Relaxed structures from a DFT study of BMe3 adsorbed on Si(100)-(2×1), with one H on each dimer atom

They can include metastable forms and reference structures, such as a clean host or a free molecule. Learned potentials proposed many of the starting structures, and made any amorphous part.

A slab (BC3H33Si56), relaxed in r2SCAN+rVV10 with the first 32 atoms held:
93
Lattice="10.8715 0 0 0 10.8715 0 0 0 31" pbc="T T F"
H 0.806 0.806 5.006
H 6.239 0.804 5
H 1.912 1.912 5.006
H 7.35 1.914 5
H 3.524 3.524 5.006
H 8.957 3.522 5
H 4.63 4.63 5.006
H 10.068 4.632 5
H 0.804 6.239 5
H 6.242 6.242 5.006
H 7.348 7.348 5.006
H 1.914 7.35 5
H 3.522 8.957 5
H 8.959 8.959 5.006
H 4.632 10.068 5
H 10.066 10.066 5.006
Si 0 0 5.928
Si 5.436 0 5.928
Si 2.718 2.718 5.928
Si 8.154 2.718 5.928
Si 0 5.436 5.928
Si 5.436 5.436 5.928
Si 2.718 8.154 5.928
Si 8.154 8.154 5.928
Si 4.077 1.359 7.287
Si 9.513 1.359 7.287
Si 1.359 4.077 7.287
Si 6.795 4.077 7.287
Si 4.077 6.795 7.287
Si 9.513 6.795 7.287
Si 1.359 9.513 7.287
Si 6.795 9.513 7.287
Si 8.131 0.023 8.644
Si 5.458 2.695 8.644
Si 10.849 2.742 8.644
Si 8.179 5.413 8.643
Si 2.694 5.459 8.644
Si 0.023 8.13 8.643
Si 5.414 8.177 8.644
Si 2.741 10.849 8.643
Si 1.36 1.36 9.917
Si 4.076 4.076 9.918
Si 6.799 6.796 9.916
Si 9.512 9.51 9.918
Si 6.795 1.359 10.084
Si 9.514 4.079 10.085
Si 1.357 6.793 10.085
Si 4.077 9.514 10.083
Si 2.717 2.718 11.236
Si 5.44 5.435 11.227
Si 8.156 8.152 11.237
Si 0.001 10.87 11.228
Si 5.436 0 11.485
Si 8.154 2.72 11.483
Si 10.87 5.437 11.491
Si 2.717 8.155 11.481
Si 9.59 1.281 12.717
Si 4 1.434 12.727
Si 1.433 3.999 12.732
Si 6.719 4.155 12.723
Si 4.157 6.721 12.713
Si 9.435 6.871 12.737
Si 6.87 9.436 12.725
Si 1.282 9.59 12.723
Si 2.212 0.504 13.945
Si 0.505 2.202 13.943
Si 4.932 3.224 13.942
Si 3.236 4.929 13.927
Si 5.939 7.647 13.943
Si 10.364 8.669 13.945
Si 8.659 10.369 13.94
Si 7.641 5.943 13.95
H 2.587 0.125 15.34
H 0.112 2.56 15.336
H 5.306 2.853 15.34
H 2.884 5.33 15.319
H 8.004 5.561 15.346
H 5.553 8.024 15.336
H 10.745 8.312 15.342
H 8.284 10.75 15.335
H 0.133 5.415 15.566
C 10.864 5.399 16.658
H 10.27 4.507 16.871
H 10.277 6.291 16.888
H 1.859 7.562 16.895
H 1.815 3.202 17.069
B 1.428 5.398 17.297
C 2.132 6.768 17.596
C 2.091 4.039 17.716
H 3.219 6.719 17.68
H 3.177 4.069 17.825
H 1.757 7.103 18.574
H 1.681 3.784 18.705

A slab (BC3H33Si56), relaxed in r2SCAN+rVV10 with the first 32 atoms held:
93
Lattice="10.8715 0 0 0 10.8715 0 0 0 31" pbc="T T F"
H 0.806 0.806 5.006
H 6.239 0.804 5
H 1.912 1.912 5.006
H 7.35 1.914 5
H 3.524 3.524 5.006
H 8.957 3.522 5
H 4.63 4.63 5.006
H 10.068 4.632 5
H 0.804 6.239 5
H 6.242 6.242 5.006
H 7.348 7.348 5.006
H 1.914 7.35 5
H 3.522 8.957 5
H 8.959 8.959 5.006
H 4.632 10.068 5
H 10.066 10.066 5.006
Si 0 0 5.928
Si 5.436 0 5.928
Si 2.718 2.718 5.928
Si 8.154 2.718 5.928
Si 0 5.436 5.928
Si 5.436 5.436 5.928
Si 2.718 8.154 5.928
Si 8.154 8.154 5.928
Si 4.077 1.359 7.287
Si 9.513 1.359 7.287
Si 1.359 4.077 7.287
Si 6.795 4.077 7.287
Si 4.077 6.795 7.287
Si 9.513 6.795 7.287
Si 1.359 9.513 7.287
Si 6.795 9.513 7.287
Si 8.131 0.024 8.644
Si 5.459 2.696 8.644
Si 10.848 2.741 8.644
Si 8.176 5.413 8.643
Si 2.695 5.46 8.644
Si 0.025 8.131 8.644
Si 5.412 8.177 8.644
Si 2.741 10.847 8.643
Si 1.359 1.356 9.916
Si 4.078 4.079 9.918
Si 6.794 6.795 9.917
Si 9.515 9.513 9.918
Si 6.795 1.359 10.084
Si 9.512 4.077 10.083
Si 1.361 6.797 10.086
Si 4.075 9.512 10.085
Si 2.719 2.715 11.227
Si 5.436 5.438 11.236
Si 8.155 8.153 11.229
Si 0.002 10.87 11.237
Si 5.434 0 11.483
Si 8.154 2.719 11.484
Si -0.001 5.438 11.482
Si 2.717 8.156 11.492
Si 9.59 1.284 12.725
Si 3.999 1.435 12.723
Si 1.433 3.998 12.715
Si 6.72 4.154 12.726
Si 4.155 6.721 12.732
Si 9.435 6.872 12.723
Si 6.872 9.436 12.719
Si 1.283 9.591 12.737
Si 0.507 2.216 13.944
Si 4.931 3.222 13.942
Si 3.226 4.919 13.929
Si 7.65 5.942 13.945
Si 5.952 7.648 13.944
Si 10.356 8.663 13.944
Si 8.656 10.367 13.94
Si 2.211 0.514 13.95
H 2.593 0.153 15.346
H 0.13 2.601 15.336
H 5.301 2.848 15.339
H 2.829 5.271 15.322
H 8.029 5.567 15.34
H 5.592 8.037 15.338
H 10.711 8.284 15.342
H 8.276 10.742 15.335
H 2.741 8.033 15.559
C 2.737 8.178 16.651
H 0.555 6.324 16.822
H 1.847 8.777 16.86
H 3.63 8.764 16.88
H 4.907 6.348 17.147
B 2.706 6.747 17.297
H 1.363 4.966 17.647
C 1.322 6.053 17.552
C 4.046 6.077 17.765
H 4.006 4.992 17.875
H 0.955 6.438 18.515
H 4.266 6.488 18.762

A slab (BC3H33Si56), relaxed in r2SCAN+rVV10 with the first 32 atoms held:
93
Lattice="10.8715 0 0 0 10.8715 0 0 0 31" pbc="T T F"
H 0.806 0.806 5.006
H 6.239 0.804 5
H 1.912 1.912 5.006
H 7.35 1.914 5
H 3.524 3.524 5.006
H 8.957 3.522 5
H 4.63 4.63 5.006
H 10.068 4.632 5
H 0.804 6.239 5
H 6.242 6.242 5.006
H 7.348 7.348 5.006
H 1.914 7.35 5
H 3.522 8.957 5
H 8.959 8.959 5.006
H 4.632 10.068 5
H 10.066 10.066 5.006
Si 0 0 5.928
Si 5.436 0 5.928
Si 2.718 2.718 5.928
Si 8.154 2.718 5.928
Si 0 5.436 5.928
Si 5.436 5.436 5.928
Si 2.718 8.154 5.928
Si 8.154 8.154 5.928
Si 4.077 1.359 7.287
Si 9.513 1.359 7.287
Si 1.359 4.077 7.287
Si 6.795 4.077 7.287
Si 4.077 6.795 7.287
Si 9.513 6.795 7.287
Si 1.359 9.513 7.287
Si 6.795 9.513 7.287
Si 8.131 0.024 8.644
Si 5.46 2.695 8.642
Si 10.848 2.741 8.644
Si 8.177 5.413 8.644
Si 2.695 5.46 8.643
Si 0.024 8.131 8.643
Si 5.412 8.177 8.644
Si 2.741 10.848 8.644
Si 1.358 1.358 9.918
Si 4.08 4.078 9.914
Si 6.794 6.794 9.918
Si 9.513 9.512 9.917
Si 6.795 1.359 10.084
Si 9.512 4.077 10.085
Si 1.36 6.797 10.084
Si 4.076 9.512 10.086
Si 2.722 2.719 11.227
Si 5.436 5.436 11.235
Si 8.153 8.153 11.232
Si -0.001 10.87 11.235
Si 5.436 0 11.485
Si 8.152 2.718 11.486
Si -0.001 5.439 11.482
Si 2.717 8.155 11.49
Si 9.586 1.28 12.725
Si 4.001 1.438 12.723
Si 1.44 4.005 12.714
Si 6.717 4.154 12.728
Si 4.154 6.717 12.728
Si 9.435 6.872 12.725
Si 6.872 9.435 12.723
Si 1.28 9.59 12.732
Si 2.212 0.512 13.944
Si 0.509 2.217 13.926
Si 4.927 3.224 13.948
Si 3.224 4.927 13.947
Si 7.648 5.943 13.946
Si 5.944 7.646 13.945
Si 8.657 10.363 13.947
Si 10.361 8.659 13.95
H 2.598 0.138 15.337
H 0.121 2.627 15.306
H 5.304 2.844 15.342
H 2.839 5.303 15.34
H 8.027 5.565 15.34
H 5.567 8.027 15.339
H 10.737 8.274 15.343
H 8.267 10.741 15.338
H 10.85 0.037 16.32
H 8.757 2.094 17.109
H 2.24 2.006 17.308
C 0.008 0.194 17.408
H 9.625 3.602 17.5
B 0.038 1.749 17.63
C 9.553 2.534 17.715
H 1.407 3.546 17.65
H 0.894 10.535 17.763
H 9.981 10.577 17.793
C 1.412 2.473 17.85
H 9.208 2.448 18.757
H 1.662 2.352 18.915

The free adsorbate (BC3H9), relaxed in r2SCAN+rVV10:
13
BC3H9
B -0.002 -0.02 -0.024
C 0.042 1.394 -0.698
H 0.923 1.99 -0.453
H -0.859 1.992 -0.548
H 0.096 1.205 -1.78
C 1.335 -0.694 0.445
H 1.566 -0.271 1.433
H 1.291 -1.776 0.572
H 2.193 -0.436 -0.181
C -1.379 -0.726 0.22
H -1.341 -1.816 0.183
H -2.189 -0.368 -0.419
H -1.676 -0.473 1.249
